Relaxed structures: Pm-3m ScAl3(100) on P42/mnm TiO2(100)

5 cells of ScAl3(100) on 6 of TiO2(100), with [02-1] along [001]; the film is strained by +0.6% and −2.7% in the plane and +0.9% along its normal. The learned potential PET-MAD placed the film on the substrate, for up to three pairs of terminations. DFT then relaxed up to 6 Å on each side of the interface, with the rest of the substrate held and the rest of the film rigid, and the same atoms of each slab alone.

The interface (45 Al, 96 O, 15 Sc and 48 Ti atoms), relaxed in r2SCAN+rVV10:
204
Lattice="8.8722 0 0 0 9.175 0 0 0 43.2" pbc="T T F"
O 2.956 1.715 6.603
O 5.913 1.715 6.603
O 8.87 1.715 6.603
O 2.956 6.302 6.603
O 5.913 6.302 6.603
O 8.87 6.302 6.603
Ti 1.475 2.211 7.578
Ti 4.433 2.211 7.578
Ti 7.39 2.211 7.578
Ti 1.475 6.798 7.578
Ti 4.433 6.798 7.578
Ti 7.39 6.798 7.578
O 0.003 3.413 8.36
O 2.96 3.413 8.36
O 5.918 3.413 8.36
O 0.003 8 8.36
O 2.96 8 8.36
O 5.918 8 8.36
O 1.48 1.005 8.947
O 4.437 1.005 8.947
O 7.394 1.005 8.947
O 1.48 5.592 8.947
O 4.437 5.592 8.947
O 7.394 5.592 8.947
Ti 2.948 4.555 9.82
Ti 5.905 4.555 9.82
Ti 8.863 4.555 9.82
Ti 2.948 9.142 9.82
Ti 5.905 9.142 9.82
Ti 8.863 9.142 9.82
O 1.478 3.74 10.715
O 4.436 3.74 10.715
O 7.393 3.74 10.715
O 1.478 8.327 10.715
O 4.436 8.327 10.715
O 7.393 8.327 10.715
O 0.001 1.45 11.229
O 2.958 1.45 11.229
O 5.915 1.45 11.229
O 0.001 6.037 11.229
O 2.958 6.037 11.229
O 5.915 6.037 11.229
Ti 1.479 2.294 12.134
Ti 4.436 2.294 12.134
Ti 7.394 2.294 12.134
Ti 1.479 6.881 12.134
Ti 4.436 6.881 12.134
Ti 7.394 6.881 12.134
O 0 3.192 13.032
O 2.957 3.192 13.032
O 5.915 3.192 13.032
O 0 7.779 13.032
O 2.957 7.779 13.032
O 5.915 7.779 13.032
O 1.479 0.898 13.529
O 4.436 0.898 13.529
O 7.394 0.898 13.529
O 1.479 5.485 13.529
O 4.436 5.485 13.529
O 7.394 5.485 13.529
Ti 0 0 14.427
Ti 2.957 0 14.427
Ti 5.915 0 14.427
Ti 0 4.588 14.427
Ti 2.957 4.588 14.427
Ti 5.915 4.588 14.427
O 1.479 3.689 15.325
O 4.436 3.689 15.325
O 7.394 3.689 15.325
O 1.479 8.277 15.325
O 4.436 8.277 15.325
O 7.394 8.277 15.325
O 0 1.396 15.823
O 2.957 1.396 15.823
O 5.915 1.396 15.823
O 0 5.983 15.823
O 2.957 5.983 15.823
O 5.915 5.983 15.823
Ti 1.479 2.294 16.721
Ti 4.436 2.294 16.721
Ti 7.394 2.294 16.721
Ti 1.479 6.881 16.721
Ti 4.436 6.881 16.721
Ti 7.394 6.881 16.721
O 0 3.192 17.619
O 2.957 3.192 17.619
O 5.915 3.192 17.619
O 0 7.779 17.619
O 2.957 7.779 17.619
O 5.915 7.779 17.619
O 1.479 0.898 18.117
O 4.436 0.898 18.117
O 7.394 0.898 18.117
O 1.479 5.485 18.117
O 4.436 5.485 18.117
O 7.394 5.485 18.117
Ti 0 0 19.015
Ti 2.957 0 19.015
Ti 5.915 0 19.015
Ti 0 4.588 19.015
Ti 2.957 4.588 19.015
Ti 5.915 4.588 19.015
O 7.395 3.646 19.949
O 1.471 8.246 19.923
O 4.44 8.266 19.91
O 7.398 8.272 19.929
O 1.48 3.671 19.958
O 4.434 3.669 19.958
O 0.01 1.349 20.499
O 5.909 1.343 20.513
O 2.965 1.35 20.5
O 2.959 5.949 20.458
O 5.927 5.949 20.466
O 8.855 5.937 20.483
Ti 1.48 6.829 21.205
Ti 1.497 2.333 21.322
Ti 4.4 2.32 21.291
Ti 7.405 2.263 21.255
Ti 4.505 6.954 21.27
Ti 7.349 6.96 21.303
O 0.021 7.836 22.243
O 2.95 7.851 22.158
O 5.923 3.239 22.25
O 8.856 3.243 22.298
O 5.934 7.866 22.264
O 2.943 3.253 22.353
O 4.352 5.647 22.776
O 1.558 1 22.854
O 4.518 1.044 22.928
O 1.406 5.626 22.893
O 7.303 5.678 22.861
O 7.484 0.986 22.96
Ti 5.833 4.568 23.437
Ti 8.734 4.611 23.479
Ti 2.948 4.705 23.527
Ti 0.141 9.122 23.489
Ti 3.054 9.058 23.471
Ti 5.939 0.114 23.662
O 4.498 8.197 24.523
O 1.694 8.387 24.599
O 7.202 3.978 24.652
O 4.414 4.089 24.707
O 7.772 8.399 24.91
O 1.008 4.138 24.959
Al 7.718 6.915 26.128
Al 0.71 2.762 26.19
Al 1.409 5.571 26.195
Al 4.783 7.63 26.219
Al 4.025 4.824 26.326
Al 8.349 0.338 26.361
Al 5.747 1.218 26.355
Al 3.154 1.935 26.445
Al 6.807 3.857 26.38
Al 2.042 8.502 26.362
Al 4.929 2.979 28.303
Al 8.518 4.791 28.297
Sc 5.845 5.793 28.268
Al 3.128 6.622 28.291
Al 6.672 8.546 28.284
Sc 7.614 2.106 28.411
Sc 0.46 7.532 28.405
Sc 3.993 0.176 28.451
Al 1.372 1.125 28.451
Sc 2.271 3.865 28.456
Al 8.453 0.22 30.429
Al 5.809 1.15 30.421
Al 0.487 2.987 30.446
Al 6.703 3.914 30.404
Al 4.057 4.824 30.41
Al 1.378 5.723 30.435
Al 7.579 6.638 30.406
Al 4.93 7.546 30.402
Al 2.251 8.459 30.441
Al 3.151 2.049 30.451
Sc 4.039 0.223 32.477
Al 1.378 1.139 32.477
Sc 7.588 2.058 32.477
Al 4.927 2.974 32.477
Sc 2.264 3.893 32.477
Al 8.476 4.809 32.477
Sc 5.813 5.728 32.477
Al 3.152 6.644 32.477
Sc 0.49 7.563 32.477
Al 6.701 8.479 32.477
Al 8.476 0.226 34.559
Al 5.812 1.146 34.557
Al 3.152 2.061 34.559
Al 0.489 2.981 34.557
Al 6.701 3.896 34.559
Al 4.038 4.816 34.557
Al 1.378 5.731 34.559
Al 7.587 6.651 34.557
Al 4.927 7.566 34.559
Al 2.263 8.486 34.557
Sc 4.037 0.225 36.584
Al 1.376 1.144 36.6
Sc 7.586 2.06 36.584
Al 4.925 2.979 36.6
Sc 2.262 3.895 36.584
Al 8.474 4.814 36.6
Sc 5.811 5.73 36.584
Al 3.151 6.649 36.6
Sc 0.488 7.565 36.584
Al 6.7 8.484 36.6

The strained slab of Pm-3m ScAl3(100) alone (45 Al and 15 Sc atoms), relaxed in r2SCAN+rVV10:
60
Lattice="8.8722 0 0 0 9.175 0 0 0 24" pbc="T T F"
Al 8.478 0.258 6.828
Al 5.817 1.176 6.821
Al 3.155 2.093 6.828
Al 0.493 3.011 6.821
Al 6.704 3.928 6.828
Al 4.042 4.846 6.821
Al 1.38 5.763 6.828
Al 7.591 6.681 6.821
Al 4.929 7.598 6.828
Al 2.268 8.516 6.821
Al 1.381 1.176 8.889
Al 4.93 3.011 8.889
Al 8.479 4.846 8.889
Al 3.155 6.681 8.889
Al 6.704 8.516 8.889
Sc 4.043 0.258 8.964
Sc 7.592 2.093 8.964
Sc 2.268 3.928 8.964
Sc 5.817 5.763 8.964
Sc 0.494 7.598 8.964
Al 8.479 0.258 10.991
Al 5.817 1.176 10.995
Al 3.156 2.093 10.991
Al 0.494 3.011 10.995
Al 6.705 3.928 10.991
Al 4.043 4.846 10.995
Al 1.382 5.763 10.991
Al 7.592 6.681 10.995
Al 4.931 7.598 10.991
Al 2.268 8.516 10.995
Sc 4.043 0.258 13.047
Al 1.382 1.175 13.047
Sc 7.592 2.093 13.047
Al 4.931 3.01 13.047
Sc 2.269 3.928 13.047
Al 8.48 4.845 13.047
Sc 5.818 5.763 13.047
Al 3.157 6.68 13.047
Sc 0.494 7.598 13.047
Al 6.705 8.515 13.047
Al 8.48 0.261 15.128
Al 5.817 1.181 15.127
Al 3.157 2.096 15.128
Al 0.493 3.016 15.127
Al 6.705 3.931 15.128
Al 4.042 4.851 15.127
Al 1.382 5.766 15.128
Al 7.591 6.686 15.127
Al 4.931 7.601 15.128
Al 2.268 8.521 15.127
Sc 4.041 0.26 17.154
Al 1.381 1.179 17.17
Sc 7.59 2.095 17.154
Al 4.93 3.014 17.17
Sc 2.267 3.93 17.154
Al 8.479 4.849 17.17
Sc 5.816 5.765 17.154
Al 3.155 6.684 17.17
Sc 0.492 7.6 17.154
Al 6.704 8.52 17.17

The strained slab of Pm-3m ScAl3(100) alone (45 Al and 15 Sc atoms), relaxed in r2SCAN+rVV10:
60
Lattice="8.8722 0 0 0 9.175 0 0 0 24" pbc="T T F"
Sc 0.872 1.745 6.785
Sc 4.421 3.58 6.785
Sc 7.97 5.415 6.785
Sc 2.646 7.25 6.785
Sc 6.195 9.085 6.785
Al 3.533 0.828 6.902
Al 7.082 2.663 6.902
Al 1.759 4.497 6.902
Al 5.308 6.332 6.902
Al 8.857 8.168 6.902
Al 7.97 0.827 8.863
Al 5.308 1.745 8.858
Al 2.646 2.662 8.863
Al 8.857 3.58 8.858
Al 6.195 4.497 8.863
Al 3.533 5.415 8.858
Al 0.872 6.332 8.863
Al 7.082 7.25 8.858
Al 4.421 8.167 8.863
Al 1.759 9.085 8.858
Sc 0.872 1.745 10.945
Sc 4.421 3.58 10.945
Sc 7.97 5.415 10.945
Sc 2.647 7.25 10.945
Sc 6.195 9.085 10.945
Al 3.533 0.827 10.954
Al 7.082 2.662 10.954
Al 1.759 4.497 10.954
Al 5.308 6.332 10.954
Al 8.857 8.167 10.954
Al 7.971 0.828 13.004
Al 5.306 1.743 13.004
Al 2.648 2.663 13.004
Al 8.855 3.578 13.004
Al 6.197 4.498 13.004
Al 3.531 5.413 13.004
Al 0.873 6.333 13.004
Al 7.08 7.248 13.004
Al 4.422 8.168 13.004
Al 1.757 9.083 13.004
Sc 0.87 1.744 15.042
Sc 4.419 3.579 15.042
Sc 7.967 5.414 15.042
Sc 2.644 7.249 15.042
Sc 6.193 9.084 15.042
Al 3.533 0.827 15.104
Al 7.082 2.662 15.104
Al 1.758 4.497 15.104
Al 5.307 6.332 15.104
Al 8.856 8.167 15.104
Al 7.969 0.83 17.17
Al 5.306 1.745 17.165
Al 2.646 2.665 17.17
Al 8.855 3.58 17.165
Al 6.195 4.5 17.17
Al 3.532 5.415 17.165
Al 0.872 6.335 17.17
Al 7.081 7.25 17.165
Al 4.421 8.17 17.17
Al 1.758 9.085 17.165
